Relaxed crystal structures

Zn2AlO2(BO3) (Pbam), relaxed in r2SCAN:
{"group": "Pbam", "cell": {"a": 9.363, "b": 12.051, "c": 2.924}, "sites": [["Zn", "2a", 0, 0, 0], ["Zn", "2d", 0, 0.5, 0.5], ["Zn", "4g", -0.0051, 0.2755, 0], ["Al", "4h", 0.2392, 0.1147, 0.5], ["B", "4h", 0.2622, 0.3623, 0.5], ["O", "4h", 0.8377, 0.039, 0.5], ["O", "4g", 0.3692, 0.0819, 0], ["O", "4h", 0.3319, 0.2616, 0.5], ["O", "4g", 0.1127, 0.1419, 0], ["O", "4h", 0.1161, 0.3613, 0.5]]}

MgZnAlO2(BO3) (Pbam), relaxed in r2SCAN:
{"group": "Pbam", "cell": {"a": 9.283, "b": 12.047, "c": 2.917}, "sites": [["Zn", "2a", 0, 0, 0], ["Zn", "2d", 0, 0.5, 0.5], ["Mg", "4g", -0.0058, 0.2779, 0], ["Al", "4h", 0.2387, 0.112, 0.5], ["B", "4h", 0.2632, 0.3589, 0.5], ["O", "4h", 0.8363, 0.0412, 0.5], ["O", "4g", 0.3709, 0.0793, 0], ["O", "4h", 0.3389, 0.26, 0.5], ["O", "4g", 0.1131, 0.1412, 0], ["O", "4h", 0.1159, 0.3546, 0.5]]}

ZnBeScAlO5 (Pbam), relaxed in r2SCAN:
{"group": "Pbam", "cell": {"a": 9.461, "b": 12.417, "c": 2.999}, "sites": [["Zn", "2a", 0, 0, 0], ["Zn", "2d", 0, 0.5, 0.5], ["Sc", "4g", -0.0096, 0.2814, 0], ["Al", "4h", 0.2333, 0.1082, 0.5], ["Be", "4h", 0.267, 0.3644, 0.5], ["O", "4h", 0.8495, 0.0298, 0.5], ["O", "4g", 0.3644, 0.0738, 0], ["O", "4h", 0.341, 0.2517, 0.5], ["O", "4g", 0.1157, 0.1488, 0], ["O", "4h", 0.1039, 0.3583, 0.5]]}

MgZnAl2O5 (P3m1), relaxed in r2SCAN:
{"group": "P3m1", "cell": {"a": 5.772, "c": 11.902}, "sites": [["O", "1a", 0, 0, 0], ["O", "3d", 0.489, 0.511, 0.0007], ["Al", "3d", 0.1711, 0.8289, 0.0919], ["O", "1b", "1/3", "2/3", 0.1734], ["O", "3d", 0.8543, 0.1457, 0.181], ["Zn", "1c", "2/3", "1/3", 0.2282], ["Al", "1a", 0, 0, 0.2834], ["Zn", "1b", "1/3", "2/3", 0.3388], ["O", "3d", 0.1473, 0.8527, 0.3863], ["O", "1c", "2/3", "1/3", 0.3976], ["Al", "3d", 0.8337, 0.1663, 0.4774], ["O", "1a", 0, 0, 0.555], ["O", "3d", 0.5165, 0.4835, 0.5735], ["Al", "1c", "2/3", "1/3", 0.6589], ["Zn", "1b", "1/3", "2/3", 0.6682], ["Zn", "1a", 0, 0, 0.7118], ["O", "1c", "2/3", "1/3", 0.8012], ["O", "3d", 0.1677, 0.8323, 0.7952], ["Mg", "3d", 0.8291, 0.1709, 0.8904], ["Mg", "1b", "1/3", "2/3", 0.886]]}

Zn2ScAlO5 (P63/mmc), relaxed in r2SCAN:
{"group": "P6_3/mmc", "cell": {"a": 3.214, "c": 22.181}, "sites": [["Sc", "2a", 0, 0, 0], ["Al", "2b", 0, 0, 0.25], ["Zn", "4f", "1/3", "2/3", 0.1348], ["O", "4f", "1/3", "2/3", 0.0467], ["O", "4e", 0, 0, 0.1649], ["O", "2c", "1/3", "2/3", 0.25]]}

ZnBeScAlO5 (Pc), relaxed in r2SCAN:
{"group": "Pc", "cell": {"a": 10.702, "b": 6.314, "c": 5.368, "beta": 99.59}, "sites": [["Sc", "2a", 0.0123, 0.1251, 0.0085], ["Sc", "2a", 0, 0.6252, 0], ["O", "2a", 0.1152, 0.1263, 0.3761], ["O", "2a", 0.0987, 0.6195, 0.3682], ["Be", "2a", 0.2718, 0.1193, 0.4308], ["Zn", "2a", 0.2796, 0.6343, 0.4211], ["O", "2a", 0.3259, 0.0906, 0.1326], ["O", "2a", 0.3273, 0.6585, 0.0725], ["Al", "2a", 0.505, 0.1242, 0.1657], ["Al", "2a", 0.5056, 0.6242, 0.1656], ["O", "2a", 0.523, 0.126, 0.5078], ["O", "2a", 0.487, 0.6265, 0.4957], ["O", "2a", 0.6831, 0.1587, 0.1913], ["O", "2a", 0.6838, 0.5904, 0.251], ["Zn", "2a", 0.7316, 0.1343, 0.5734], ["Be", "2a", 0.7387, 0.6195, 0.5834], ["O", "2a", 0.9126, 0.1196, 0.6409], ["O", "2a", 0.8957, 0.6258, 0.6314]]}

LiZnGeO2(BO3) (Pbam), relaxed in r2SCAN:
{"group": "Pbam", "cell": {"a": 9.391, "b": 11.852, "c": 2.896}, "sites": [["Li", "2a", 0, 0, 0], ["Li", "2d", 0, 0.5, 0.5], ["Zn", "4g", -0.0008, 0.2828, 0], ["Ge", "4h", 0.2379, 0.1074, 0.5], ["B", "4h", 0.2596, 0.3624, 0.5], ["O", "4h", 0.8405, 0.0406, 0.5], ["O", "4g", 0.365, 0.0772, 0], ["O", "4h", 0.3326, 0.2594, 0.5], ["O", "4g", 0.1144, 0.1434, 0], ["O", "4h", 0.1153, 0.3627, 0.5]]}

MgZnAlO2(BO3) (Pbam), relaxed in PBEsol:
{"group": "Pbam", "cell": {"a": 9.302, "b": 12.079, "c": 2.909}, "sites": [["Mg", "2a", 0, 0, 0], ["Mg", "2d", 0, 0.5, 0.5], ["Zn", "4g", 0.0009, 0.2773, 0], ["Al", "4h", 0.2404, 0.1162, 0.5], ["B", "4h", 0.2681, 0.3623, 0.5], ["O", "4h", 0.8466, 0.0395, 0.5], ["O", "4g", 0.373, 0.0782, 0], ["O", "4h", 0.3372, 0.2606, 0.5], ["O", "4g", 0.1152, 0.1429, 0], ["O", "4h", 0.1211, 0.3636, 0.5]]}

MgZnAlO2(BO3) (P2/m), relaxed in r2SCAN:
{"group": "P2/m", "cell": {"a": 10.417, "b": 2.901, "c": 5.41, "beta": 94.35}, "sites": [["Al", "1a", 0, 0, 0], ["Mg", "1f", 0, 0.5, 0.5], ["Al", "1d", 0.5, 0, 0], ["Mg", "1g", 0.5, 0, 0.5], ["Zn", "2n", 0.2718, 0.5, 0.2167], ["B", "2m", 0.2418, 0, 0.7117], ["O", "2n", 0.0869, 0.5, 0.1693], ["O", "2m", 0.1088, 0, 0.7055], ["O", "2m", 0.3027, 0, 0.4964], ["O", "2m", 0.3142, 0, 0.9363], ["O", "2n", 0.477, 0.5, 0.2279]]}

MgZnAlO2(BO3) (Pmc21), relaxed in r2SCAN:
{"group": "Pmc2_1", "cell": {"a": 2.906, "b": 12.038, "c": 9.306}, "sites": [["Zn", "2a", 0, 0.749, 0], ["Mg", "2b", 0.5, 0.2504, -0.0005], ["Zn", "2a", 0, 0.0257, 0.9976], ["Mg", "2a", 0, 0.4722, 0.0049], ["Al", "2b", 0.5, 0.8626, 0.2406], ["Al", "2b", 0.5, 0.6377, 0.7601], ["B", "2b", 0.5, 0.1102, 0.2635], ["B", "2b", 0.5, 0.3911, 0.7369], ["O", "2b", 0.5, 0.7911, 0.8394], ["O", "2b", 0.5, 0.7088, 0.1634], ["O", "2a", 0, 0.8265, 0.3728], ["O", "2a", 0, 0.6726, 0.6263], ["O", "2b", 0.5, 0.0092, 0.334], ["O", "2b", 0.5, 0.49, 0.6607], ["O", "2a", 0, 0.8906, 0.1147], ["O", "2a", 0, 0.6082, 0.8849], ["O", "2b", 0.5, 0.1107, 0.1171], ["O", "2b", 0.5, 0.3942, 0.8837]]}
